Relaxed structures: I41/amd Sn(110) on P4/nmm TaMoN(001)

5 cells of Sn(110) on 7 of TaMoN(001), with [1-11] along [110]; the film is strained by +3.9% and −3.3% in the plane and +0.3% along its normal. The learned potential PET-MAD placed the film on the substrate, for up to three pairs of terminations. DFT then relaxed up to 6 Å on each side of the interface, with the rest of the substrate held and the rest of the film rigid, and the same atoms of each slab alone.

The interface (Mo28N28Sn30Ta28), relaxed in r2SCAN+rVV10:
114
Lattice="3.0719 3.0719 0 -12.2875 9.2156 0 0 0 40.32" pbc="T T F"
N -0.003 1.529 6.906
N -3.075 4.601 6.906
N -0.003 4.601 6.906
N -9.219 7.673 6.906
N -6.147 7.673 6.906
N -3.075 7.673 6.906
N -9.219 10.745 6.906
Ta -1.538 3.066 7.27
Ta 1.534 3.066 7.27
Ta -7.682 6.137 7.27
Ta -4.61 6.137 7.27
Ta -1.538 6.137 7.27
Ta -10.754 9.209 7.27
Ta -7.682 9.209 7.27
Mo -0.004 1.532 9.101
Mo -3.076 4.604 9.101
Mo -0.004 4.604 9.101
Mo -9.22 7.676 9.101
Mo -6.148 7.676 9.101
Mo -3.076 7.676 9.101
Mo -9.22 10.748 9.101
Mo -1.542 3.068 10.587
Mo 1.53 3.068 10.587
Mo -7.686 6.14 10.587
Mo -4.614 6.14 10.587
Mo -1.542 6.14 10.587
Mo -10.758 9.212 10.587
Mo -7.686 9.212 10.587
Ta 0 1.536 12.422
Ta -6.144 4.608 12.422
Ta -3.072 4.608 12.422
Ta 0 4.608 12.422
Ta -9.216 7.68 12.422
Ta -6.144 7.68 12.422
Ta -9.216 10.752 12.422
N -1.536 3.072 12.76
N 1.536 3.072 12.76
N -7.68 6.144 12.76
N -4.608 6.144 12.76
N -1.536 6.144 12.76
N -10.752 9.216 12.76
N -7.68 9.216 12.76
N 0 1.536 14.677
N -6.144 4.608 14.677
N -3.072 4.608 14.677
N 0 4.608 14.677
N -9.216 7.68 14.677
N -6.144 7.68 14.677
N -9.216 10.752 14.677
Ta -1.536 3.072 15.015
Ta 1.536 3.072 15.015
Ta -7.68 6.144 15.015
Ta -4.608 6.144 15.015
Ta -1.536 6.144 15.015
Ta -10.752 9.216 15.015
Ta -7.68 9.216 15.015
Mo -0.004 1.54 16.858
Mo -3.068 4.601 16.857
Mo 0 4.607 16.86
Mo -9.214 7.676 16.856
Mo -6.146 7.681 16.855
Mo -3.072 7.678 16.857
Mo -9.216 10.751 16.858
Mo -4.607 6.141 18.341
Mo -10.751 9.213 18.345
Mo -1.536 3.071 18.371
Mo 1.534 3.075 18.357
Mo -7.683 6.145 18.359
Mo -1.533 6.137 18.355
Mo -7.678 9.21 18.357
Ta -6.142 4.608 20.217
Ta -9.217 10.745 20.218
Ta 0.019 1.541 20.291
Ta -3.092 4.598 20.296
Ta 0 4.605 20.298
Ta -9.224 7.668 20.294
Ta -6.138 7.677 20.29
N -1.538 3.069 20.538
N 1.564 3.08 20.5
N -7.666 6.139 20.519
N -4.606 6.148 20.468
N -1.562 6.131 20.501
N -10.752 9.203 20.48
N -7.699 9.207 20.515
Sn 0.977 1.537 23.189
Sn -4.113 4.653 23.176
Sn -9.701 7.591 23.22
Sn -5.658 7.557 23.241
Sn -0.023 4.51 23.271
Sn -8.94 9.951 24.877
Sn -3.257 6.892 24.999
Sn -2.092 3.655 25.127
Sn -7.649 6.683 25.132
Sn 2.15 3.659 25.152
Sn -10.684 8.866 27.243
Sn 0.354 2.714 27.305
Sn -0.875 5.809 27.29
Sn -5.145 5.851 27.278
Sn -6.406 8.878 27.276
Sn -1.773 2.098 29.288
Sn -3.001 5.17 29.288
Sn -8.531 8.242 29.288
Sn -4.23 8.242 29.288
Sn -9.759 11.313 29.288
Sn -4.531 3.633 31.4
Sn -0.23 3.633 31.4
Sn -5.76 6.705 31.4
Sn -11.289 9.777 31.4
Sn -6.988 9.777 31.4
Sn -2.381 3.638 33.436
Sn 1.92 3.638 33.436
Sn -7.91 6.71 33.436
Sn -3.609 6.71 33.436
Sn -9.139 9.782 33.436

The strained slab of I41/amd Sn(110) alone (Sn30), relaxed in r2SCAN+rVV10:
30
Lattice="3.0719 3.0719 0 -12.2875 9.2156 0 0 0 24" pbc="T T F"
Sn -0.478 2.717 6.852
Sn -6.006 5.785 6.853
Sn -1.703 5.784 6.854
Sn -11.535 8.853 6.856
Sn -7.234 8.859 6.853
Sn -2.683 3.549 8.774
Sn 1.617 3.549 8.771
Sn -8.212 6.621 8.772
Sn -3.912 6.619 8.772
Sn -9.441 9.689 8.774
Sn 0.381 1.539 10.945
Sn -5.149 4.609 10.946
Sn -0.847 4.608 10.947
Sn -6.377 7.681 10.946
Sn -7.606 10.751 10.947
Sn -1.786 2.106 12.986
Sn -3.015 5.178 12.986
Sn -8.544 8.25 12.986
Sn -4.243 8.25 12.986
Sn -9.773 11.322 12.986
Sn -4.544 3.642 15.097
Sn -0.243 3.642 15.097
Sn -5.773 6.713 15.097
Sn -11.302 9.785 15.097
Sn -7.002 9.785 15.097
Sn -2.394 3.646 17.133
Sn 1.907 3.646 17.133
Sn -7.923 6.718 17.133
Sn -3.623 6.718 17.133
Sn -9.152 9.79 17.133
